Relaxed structures from a DFT study of these cases:
- bis(ethylcyclopentadienyl)ruthenium adsorbed on a full inhibitor layer of aniline (bound by aniline → C6H6N* + ½ H2; 2.6 per nm²) on bare Mo(110)
- the reaction Ru(EtCp)2 → C14H17Ru* + H* (by C-H scission; Ru(EtCp)2 = bis(ethylcyclopentadienyl)ruthenium) at a full inhibitor layer of aniline (bound by aniline → C6H6N* + ½ H2; 2.6 per nm²) on bare Mo(110)
- the reaction [C6H5N]H* + Ru(EtCp)2 → [C6H5N]Ru(EtCp)* + EtCpH (Ru(EtCp)2 = bis(ethylcyclopentadienyl)ruthenium) at a full inhibitor layer of aniline (bound by aniline → C6H6N* + ½ H2; 2.6 per nm²) on bare Mo(110)
- the reaction Ru(EtCp)2 → Ru(EtCp)* + EtCp* (Ru(EtCp)2 = bis(ethylcyclopentadienyl)ruthenium) at a full inhibitor layer of aniline (bound by aniline → C6H6N* + ½ H2; 2.6 per nm²) on bare Mo(110)
- bis(ethylcyclopentadienyl)ruthenium adsorbed on a full inhibitor layer of aniline (bound by aniline → C6H6N* + ½ H2; 2.6 per nm²), less one molecule per cell, on bare Mo(110)
- the reaction Ru(EtCp)2 → C14H17Ru* + H* (by C-H scission; Ru(EtCp)2 = bis(ethylcyclopentadienyl)ruthenium) at a full inhibitor layer of aniline (bound by aniline → C6H6N* + ½ H2; 2.6 per nm²), less one molecule per cell, on bare Mo(110)

They can include metastable forms and reference structures, such as a clean host or a free molecule. Learned potentials proposed many of the starting structures, and made any amorphous part.

A slab (C32H36Mo88N3Ru), relaxed in r2SCAN+rVV10 with the first 44 atoms held:
160
Lattice="12.9631 0 0 -6.1003 11.8623 0 0 0 27.5" pbc="T T F"
Mo 6.482 0 6
Mo 9.15 0.539 6
Mo 11.819 1.078 6
Mo 1.525 1.618 6
Mo 4.194 2.157 6
Mo 6.863 2.696 6
Mo 9.532 3.235 6
Mo -0.762 3.774 6
Mo 1.906 4.314 6
Mo 4.575 4.853 6
Mo 7.244 5.392 6
Mo -3.05 5.931 6
Mo -0.381 6.47 6
Mo 2.288 7.01 6
Mo 4.957 7.549 6
Mo 7.625 8.088 6
Mo -2.669 8.627 6
Mo 0 9.166 6
Mo 2.669 9.706 6
Mo 5.338 10.245 6
Mo -4.957 10.784 6
Mo -2.288 11.323 6
Mo 0 0 8.223
Mo 2.669 0.539 8.223
Mo 5.338 1.078 8.223
Mo 8.007 1.618 8.223
Mo 10.676 2.157 8.223
Mo 0.381 2.696 8.223
Mo 3.05 3.235 8.223
Mo 5.719 3.774 8.223
Mo 8.388 4.314 8.223
Mo -1.906 4.853 8.223
Mo 0.763 5.392 8.223
Mo 3.431 5.931 8.223
Mo 6.1 6.47 8.223
Mo 8.769 7.01 8.223
Mo -1.525 7.549 8.223
Mo 1.144 8.088 8.223
Mo 3.813 8.627 8.223
Mo 6.482 9.166 8.223
Mo -3.813 9.706 8.223
Mo -1.144 10.245 8.223
Mo 1.525 10.784 8.223
Mo 4.194 11.323 8.223
Mo 11.816 1.056 10.439
Mo 1.539 1.574 10.402
Mo 6.873 2.701 10.43
Mo 9.531 3.233 10.445
Mo -0.787 3.791 10.447
Mo 4.579 4.866 10.428
Mo 7.229 5.4 10.448
Mo 2.285 7.003 10.436
Mo 4.95 7.537 10.381
Mo -4.947 10.768 10.43
Mo 6.47 0.028 10.466
Mo 9.164 0.542 10.52
Mo 4.192 2.165 10.452
Mo 1.921 4.304 10.475
Mo 9.897 5.959 10.451
Mo -0.346 6.459 10.474
Mo 7.638 8.105 10.496
Mo -2.659 8.609 10.492
Mo -0.01 9.175 10.463
Mo 2.633 9.733 10.463
Mo 5.337 10.244 10.46
Mo -2.289 11.304 10.49
Mo 2.705 0.551 12.535
Mo 0.493 2.639 12.524
Mo 3.925 8.609 12.513
Mo 3.028 3.258 12.577
Mo 5.623 3.769 12.611
Mo 8.415 4.348 12.594
Mo -1.864 4.87 12.595
Mo 6.148 6.492 12.608
Mo 6.488 9.19 12.592
Mo -1.111 10.215 12.635
Mo 1.521 10.745 12.625
Mo 6.845 11.829 12.616
Mo 5.355 1.047 12.667
Mo 7.974 1.711 12.728
Mo 10.728 2.143 12.7
Mo 0.723 5.425 12.715
Mo 3.438 5.933 12.664
Mo 8.778 6.985 12.709
Mo -1.538 7.577 12.67
Mo 1.195 8.051 12.713
Mo -3.858 9.664 12.807
Mo 4.127 11.397 12.758
N -0.641 4.59 14.332
N 7.403 5.755 14.261
H -4.179 10.894 14.257
N 2.74 10.546 14.379
C -0.63 3.172 14.501
C 7.059 4.371 14.501
C 2.835 9.127 14.567
C 0.694 1.113 14.724
C 0.667 2.559 14.691
C 8.124 3.407 14.716
C 4.32 7.131 14.707
C 4.173 8.581 14.682
C 12.467 0.338 14.831
C 11.177 1.002 14.791
C 6.472 1.567 14.757
C 11.12 2.445 14.829
C 5.405 2.562 14.765
C 5.707 3.967 14.79
C 1.864 6.857 14.813
Ru -2.808 8.411 14.806
C 7.841 2.009 14.924
C 3.193 6.274 14.874
C 1.684 8.295 14.856
H 5.287 6.768 15.048
H 1.612 0.693 15.116
H 9.039 3.806 15.126
H 7.779 6.24 15.075
H -0.472 6.832 15.135
H 4.942 9.202 15.141
H 6.246 0.587 15.171
H 4.436 2.264 15.158
H 1.449 3.127 15.193
H 5.022 4.663 15.245
H -0.782 5.072 15.215
C -3.697 10.319 15.172
H 2.498 11.059 15.227
H 10.369 0.476 15.289
H 1.119 6.24 15.299
H 0.812 8.74 15.315
H 6.422 11.255 15.342
H 10.377 2.932 15.443
H 3.293 5.343 15.42
H 10.118 5.528 15.406
H -1.833 11.574 15.428
H 8.508 1.435 15.558
C -1.304 7.131 15.739
C -2.572 6.465 15.865
C -2.765 11.246 15.868
H 7.309 9.526 15.956
C -4.789 10.148 16.148
C -1.345 8.297 16.551
H -0.562 9.023 16.697
C -3.388 7.216 16.761
H 8.013 5.795 17.018
H 7.448 7.461 16.964
H 5.217 1.277 17.132
C -2.622 8.347 17.147
C -3.253 11.549 17.111
C 8.249 6.815 17.339
C -4.523 10.872 17.269
H -2.971 9.145 17.778
C 4.967 0.738 18.046
H -0.614 11.639 18.018
C 3.464 0.535 18.181
H 2.963 1.513 18.197
H -5.135 10.919 18.162
H 5.362 1.313 18.884
C 8.247 6.87 18.867
H 3.239 0.085 19.155
H 8.419 7.888 19.218
H 9.032 6.234 19.28
H 7.287 6.534 19.264

A slab (C32H36Mo88N3Ru), relaxed in r2SCAN+rVV10 with the first 44 atoms held:
160
Lattice="12.9631 0 0 -6.1003 11.8623 0 0 0 27.5" pbc="T T F"
Mo 6.482 0 6
Mo 9.15 0.539 6
Mo 11.819 1.078 6
Mo 1.525 1.618 6
Mo 4.194 2.157 6
Mo 6.863 2.696 6
Mo 9.532 3.235 6
Mo -0.762 3.774 6
Mo 1.906 4.314 6
Mo 4.575 4.853 6
Mo 7.244 5.392 6
Mo -3.05 5.931 6
Mo -0.381 6.47 6
Mo 2.288 7.01 6
Mo 4.957 7.549 6
Mo 7.625 8.088 6
Mo -2.669 8.627 6
Mo 0 9.166 6
Mo 2.669 9.706 6
Mo 5.338 10.245 6
Mo -4.957 10.784 6
Mo -2.288 11.323 6
Mo 0 0 8.223
Mo 2.669 0.539 8.223
Mo 5.338 1.078 8.223
Mo 8.007 1.618 8.223
Mo 10.676 2.157 8.223
Mo 0.381 2.696 8.223
Mo 3.05 3.235 8.223
Mo 5.719 3.774 8.223
Mo 8.388 4.314 8.223
Mo -1.906 4.853 8.223
Mo 0.763 5.392 8.223
Mo 3.431 5.931 8.223
Mo 6.1 6.47 8.223
Mo 8.769 7.01 8.223
Mo -1.525 7.549 8.223
Mo 1.144 8.088 8.223
Mo 3.813 8.627 8.223
Mo 6.482 9.166 8.223
Mo -3.813 9.706 8.223
Mo -1.144 10.245 8.223
Mo 1.525 10.784 8.223
Mo 4.194 11.323 8.223
Mo 11.816 1.057 10.439
Mo 1.539 1.573 10.403
Mo 6.874 2.7 10.433
Mo 9.533 3.231 10.444
Mo -0.787 3.791 10.446
Mo 4.58 4.865 10.429
Mo 7.229 5.399 10.448
Mo 2.284 7.002 10.437
Mo 4.951 7.538 10.381
Mo -4.948 10.769 10.43
Mo 6.47 0.028 10.467
Mo 9.164 0.542 10.518
Mo 4.192 2.166 10.452
Mo 1.92 4.304 10.475
Mo 9.896 5.958 10.453
Mo -0.347 6.458 10.476
Mo 7.637 8.105 10.496
Mo -2.659 8.609 10.49
Mo -0.01 9.176 10.464
Mo 2.633 9.733 10.461
Mo 5.338 10.244 10.461
Mo -2.288 11.306 10.49
Mo 2.709 0.553 12.535
Mo 0.493 2.642 12.523
Mo 3.924 8.607 12.509
Mo 3.028 3.261 12.577
Mo 5.622 3.765 12.614
Mo 8.411 4.352 12.6
Mo -1.864 4.869 12.597
Mo 6.147 6.491 12.606
Mo 6.485 9.19 12.597
Mo -1.109 10.211 12.628
Mo 1.526 10.745 12.625
Mo 6.842 11.831 12.622
Mo 5.362 1.054 12.67
Mo 7.979 1.708 12.728
Mo 10.729 2.142 12.702
Mo 0.721 5.429 12.72
Mo 3.438 5.932 12.661
Mo 8.783 6.994 12.702
Mo -1.539 7.578 12.672
Mo 1.194 8.05 12.713
Mo -3.866 9.665 12.801
Mo 4.127 11.395 12.754
H -4.204 10.903 14.237
N -0.653 4.597 14.34
N 7.412 5.747 14.251
N 2.752 10.547 14.377
C -0.632 3.178 14.503
C 7.07 4.368 14.513
C 2.845 9.129 14.565
C 0.715 1.133 14.715
C 0.672 2.578 14.687
C 8.136 3.408 14.724
C 4.319 7.125 14.708
C 4.182 8.577 14.677
C 12.499 0.342 14.832
C 11.202 0.993 14.789
C 6.488 1.565 14.783
C 11.128 2.436 14.831
C 5.419 2.556 14.781
C 5.717 3.964 14.793
C 1.862 6.865 14.824
Ru -2.813 8.434 14.811
C 7.858 2.01 14.93
C 3.187 6.275 14.876
C 1.693 8.303 14.858
H 7.838 6.237 15.039
H 5.285 6.758 15.047
H 1.644 0.727 15.095
H 9.056 3.81 15.121
H -0.499 6.827 15.108
H 4.956 9.193 15.135
C -3.633 10.38 15.137
H 6.268 0.591 15.21
H 4.452 2.256 15.174
H 1.45 3.151 15.188
H 5.03 4.659 15.246
H -0.807 5.075 15.223
H 2.515 11.061 15.227
H -1.716 11.579 15.165
H 10.399 0.457 15.285
H 1.112 6.256 15.314
H 0.821 8.757 15.305
H 10.38 2.911 15.45
H 3.286 5.339 15.413
H 10.079 5.562 15.442
H 6.466 11.265 15.354
H 8.535 1.434 15.552
C -1.314 7.144 15.727
C -2.624 11.314 15.691
C -2.592 6.501 15.884
H 7.427 9.705 16.137
C -4.641 10.308 16.212
C -1.316 8.32 16.53
H -0.519 9.034 16.651
H 7.684 6.269 16.837
C -3.375 7.279 16.79
C -2.985 11.708 16.951
C -2.577 8.395 17.153
H 4.723 1.179 17.349
C -4.254 11.087 17.262
C 8.307 6.909 17.468
H 7.728 7.815 17.667
H -2.904 9.2 17.79
C 3.902 0.699 17.892
H -4.79 11.208 18.196
H 3.266 1.505 18.277
H 9.133 5.248 18.599
H -0.958 10.983 18.72
C 8.578 6.17 18.783
C -1.631 11.768 19.073
H 7.643 5.911 19.283
H 9.171 6.788 19.459
H -2.431 11.287 19.64
H 5.025 0.551 19.755

A slab (C32H36Mo88N3Ru), relaxed in r2SCAN+rVV10 with the first 44 atoms held:
160
Lattice="12.9631 0 0 -6.1003 11.8623 0 0 0 27.5" pbc="T T F"
Mo 6.482 0 6
Mo 9.15 0.539 6
Mo 11.819 1.078 6
Mo 1.525 1.618 6
Mo 4.194 2.157 6
Mo 6.863 2.696 6
Mo 9.532 3.235 6
Mo -0.762 3.774 6
Mo 1.906 4.314 6
Mo 4.575 4.853 6
Mo 7.244 5.392 6
Mo -3.05 5.931 6
Mo -0.381 6.47 6
Mo 2.288 7.01 6
Mo 4.957 7.549 6
Mo 7.625 8.088 6
Mo -2.669 8.627 6
Mo 0 9.166 6
Mo 2.669 9.706 6
Mo 5.338 10.245 6
Mo -4.957 10.784 6
Mo -2.288 11.323 6
Mo 0 0 8.223
Mo 2.669 0.539 8.223
Mo 5.338 1.078 8.223
Mo 8.007 1.618 8.223
Mo 10.676 2.157 8.223
Mo 0.381 2.696 8.223
Mo 3.05 3.235 8.223
Mo 5.719 3.774 8.223
Mo 8.388 4.314 8.223
Mo -1.906 4.853 8.223
Mo 0.763 5.392 8.223
Mo 3.431 5.931 8.223
Mo 6.1 6.47 8.223
Mo 8.769 7.01 8.223
Mo -1.525 7.549 8.223
Mo 1.144 8.088 8.223
Mo 3.813 8.627 8.223
Mo 6.482 9.166 8.223
Mo -3.813 9.706 8.223
Mo -1.144 10.245 8.223
Mo 1.525 10.784 8.223
Mo 4.194 11.323 8.223
Mo 11.822 1.067 10.447
Mo 1.534 1.585 10.396
Mo 6.872 2.681 10.43
Mo 9.548 3.233 10.425
Mo -0.775 3.793 10.448
Mo 4.585 4.87 10.421
Mo 7.233 5.412 10.449
Mo -3.062 5.956 10.448
Mo 2.283 7 10.442
Mo 4.94 7.537 10.371
Mo -4.942 10.796 10.423
Mo 6.455 0.022 10.478
Mo 9.172 0.531 10.492
Mo 4.194 2.163 10.489
Mo 1.929 4.311 10.475
Mo -0.351 6.459 10.48
Mo 7.621 8.085 10.462
Mo -2.659 8.617 10.493
Mo -0.01 9.169 10.456
Mo 2.626 9.731 10.457
Mo 5.335 10.245 10.456
Mo -2.277 11.329 10.505
Mo 0.517 2.653 12.526
Mo 3.907 8.611 12.527
Mo 6.476 9.159 12.549
Mo 7.999 1.685 12.648
Mo 3.042 3.291 12.568
Mo 5.689 3.822 12.618
Mo 8.469 4.31 12.552
Mo -1.858 4.846 12.6
Mo 6.165 6.518 12.6
Mo 1.502 10.764 12.613
Mo 2.754 0.537 12.67
Mo 10.748 2.133 12.689
Mo 0.709 5.456 12.746
Mo 3.439 5.962 12.652
Mo -1.555 7.593 12.657
Mo 1.174 8.066 12.709
Mo -3.847 9.647 12.659
Mo -1.136 10.202 12.697
Mo 4.123 11.382 12.742
Mo 6.845 11.856 12.666
Mo 5.362 1.152 12.792
Mo 8.784 7 12.782
H 7.489 10.279 13.621
N 7.387 6.071 14.333
C -2.952 10.804 14.29
N -0.678 4.635 14.371
N 2.702 10.597 14.38
H -0.923 11.706 14.415
C -0.617 3.22 14.532
C 7.153 4.656 14.516
C 2.773 9.176 14.576
C 4.076 0.056 14.668
C 0.767 1.194 14.716
C 0.694 2.642 14.69
C 5.612 2.726 14.722
C 4.238 7.171 14.718
C 4.102 8.619 14.699
C 11.258 1.013 14.819
C 6.744 1.803 14.772
C 11.161 2.451 14.832
C 8.267 3.778 14.757
C 5.818 4.153 14.761
C 1.782 6.914 14.831
C 12.565 0.383 14.876
C 8.073 2.349 14.857
C 3.107 6.318 14.872
C 1.618 8.352 14.864
Ru -2.692 8.639 14.877
H 1.696 0.796 15.095
H 4.665 2.397 15.114
H 5.2 6.802 15.058
H 4.883 9.235 15.141
H 1.468 3.231 15.177
H 9.158 4.211 15.186
H 5.088 4.782 15.248
H -0.923 5.104 15.238
H 7.347 6.6 15.2
H 2.478 11.121 15.225
H 10.451 0.461 15.293
H 6.618 0.864 15.298
H 1.032 6.304 15.318
H -0.581 6.803 15.311
H 0.72 8.81 15.257
H 8.789 1.774 15.431
H 10.366 2.942 15.37
H 3.213 5.382 15.411
H 6.549 11.319 15.429
H 9.847 5.845 15.459
H -4.757 10.146 15.45
C -3.739 10.509 15.473
C -2.743 6.731 15.938
C -1.39 7.217 15.875
C 3.85 0.294 16.117
H 7.36 7.846 16.492
C -3.274 11.35 16.527
H 3.452 3.064 16.553
C -1.283 8.365 16.711
C -3.481 7.615 16.789
H 5.479 1.547 16.856
H -0.397 8.944 16.912
H 7.795 5.377 17.042
C 4.48 1.222 17.132
C 8.064 7.53 17.274
C -2.557 8.59 17.254
C 3.607 2.445 17.441
H -3.726 11.402 17.513
H 2.621 2.137 17.794
C 7.681 6.149 17.805
H -2.815 9.397 17.919
H 4.598 0.653 18.06
H 6.643 6.136 18.142
H 7.94 8.272 18.069
H 4.069 3.072 18.206
H 8.319 5.874 18.647
